Relaxed structures: Pnnm RuP2(010) on P63/mmc WSe2(0001)

2 cells of RuP2(010) on 3 of WSe2(0001), with [101] along [1-100]; the film is strained by −1.1% and −3.0% in the plane and +0.9% along its normal. The learned potential PET-MAD placed the film on the substrate, for up to three pairs of terminations. DFT then relaxed up to 6 Å on each side of the interface, with the rest of the substrate held and the rest of the film rigid, and the same atoms of each slab alone.

The interface (32 P, 16 Ru, 24 Se and 12 W atoms), relaxed in r2SCAN+rVV10:
84
Lattice="0 5.7146 0 -4.949 -2.8573 0 0 0 61.44" pbc="T T F"
Se -4.942 0.946 6.659
Se -1.643 0.946 6.659
Se -3.293 3.803 6.659
W -4.945 -0.959 8.322
W -3.296 1.898 8.322
W -1.646 4.755 8.322
Se -4.945 0.945 9.983
Se -1.646 0.945 9.983
Se -3.295 3.802 9.983
Se -1.65 -0.952 13.299
Se -3.299 1.905 13.299
Se 0 1.905 13.299
W -3.299 -1.905 14.965
W -1.65 0.952 14.965
W 0 3.81 14.965
Se -1.65 -0.952 16.631
Se -3.299 1.905 16.631
Se 0 1.905 16.631
Se -3.299 -1.905 19.84
Se -1.65 0.952 19.84
Se 0 3.81 19.84
W -1.65 -0.952 21.507
W -3.299 1.905 21.507
W 0 1.905 21.507
Se -3.299 -1.905 23.173
Se -1.65 0.952 23.173
Se 0 3.81 23.173
Se -3.281 0.011 26.381
Se -4.92 2.873 26.38
Se -1.626 2.867 26.385
W -1.617 -0.931 28.034
W -3.281 1.916 28.047
W -4.925 -0.946 28.051
Se -3.268 0.001 29.693
Se -4.922 2.865 29.738
Se -1.633 2.888 29.694
P -4.939 -0.105 32.574
P -2.347 1.398 32.573
Ru -4.461 2.071 33.458
Ru -2.032 3.576 33.514
P -4.136 -1.405 34.139
P -1.613 0.051 34.136
P -4.108 1.463 35.552
P -1.648 2.918 35.587
Ru -4.518 -0.694 36.354
Ru -2.034 0.741 36.353
P -4.908 2.85 37.094
P -2.442 4.294 37.115
P -4.906 -0.005 38.554
P -2.432 1.424 38.554
Ru -4.513 2.168 39.318
Ru -2.038 3.597 39.318
P -4.115 -1.369 40.082
P -1.641 0.06 40.082
P -4.113 1.49 41.527
P -1.639 2.919 41.527
Ru -4.511 -0.686 42.29
Ru -2.036 0.743 42.29
P -4.906 2.853 43.054
P -2.431 4.282 43.054
P -4.906 -0.005 44.499
P -2.432 1.424 44.499
Ru -4.513 2.168 45.263
Ru -2.038 3.597 45.263
P -4.115 -1.369 46.027
P -1.641 0.06 46.027
P -4.113 1.49 47.472
P -1.639 2.919 47.472
Ru -4.511 -0.686 48.235
Ru -2.036 0.743 48.235
P -4.906 2.853 48.999
P -2.431 4.282 48.999
P -4.904 -0.004 50.461
P -2.429 1.425 50.461
Ru -4.508 2.166 51.191
Ru -2.034 3.594 51.191
P -4.104 -1.385 51.997
P -1.63 0.044 51.997
P -4.101 1.468 53.398
P -1.626 2.897 53.398
Ru -4.497 -0.707 54.088
Ru -2.023 0.721 54.088
P -4.882 2.814 54.934
P -2.408 4.243 54.934

The strained slab of Pnnm RuP2(010) alone (32 P and 16 Ru atoms), relaxed in r2SCAN+rVV10:
48
Lattice="0 5.7146 0 -4.949 -2.8573 0 0 0 35.84" pbc="T T F"
P -4.859 -0.04 6.694
P -2.385 1.389 6.694
Ru -4.462 2.129 7.641
Ru -1.987 3.557 7.641
P -4.094 -1.364 8.271
P -1.62 0.065 8.271
P -4.097 1.498 9.719
P -1.622 2.926 9.719
Ru -4.495 -0.669 10.496
Ru -2.021 0.759 10.496
P -4.895 2.879 11.249
P -2.42 4.308 11.249
P -4.888 0.014 12.699
P -2.413 1.443 12.699
Ru -4.494 2.187 13.462
Ru -2.019 3.615 13.462
P -4.097 -1.35 14.226
P -1.622 0.078 14.226
P -4.095 1.509 15.671
P -1.62 2.937 15.671
Ru -4.492 -0.667 16.434
Ru -2.017 0.762 16.434
P -4.887 2.872 17.198
P -2.412 4.301 17.198
P -4.888 0.014 18.643
P -2.413 1.443 18.643
Ru -4.494 2.187 19.407
Ru -2.019 3.615 19.407
P -4.097 -1.35 20.171
P -1.622 0.078 20.171
P -4.095 1.509 21.616
P -1.62 2.937 21.616
Ru -4.492 -0.667 22.379
Ru -2.017 0.762 22.379
P -4.887 2.872 23.143
P -2.412 4.301 23.143
P -4.885 0.015 24.605
P -2.41 1.443 24.605
Ru -4.489 2.184 25.335
Ru -2.015 3.613 25.335
P -4.086 -1.366 26.142
P -1.611 0.063 26.142
P -4.082 1.487 27.543
P -1.607 2.915 27.543
Ru -4.478 -0.689 28.232
Ru -2.004 0.74 28.232
P -4.863 2.833 29.079
P -2.389 4.261 29.079
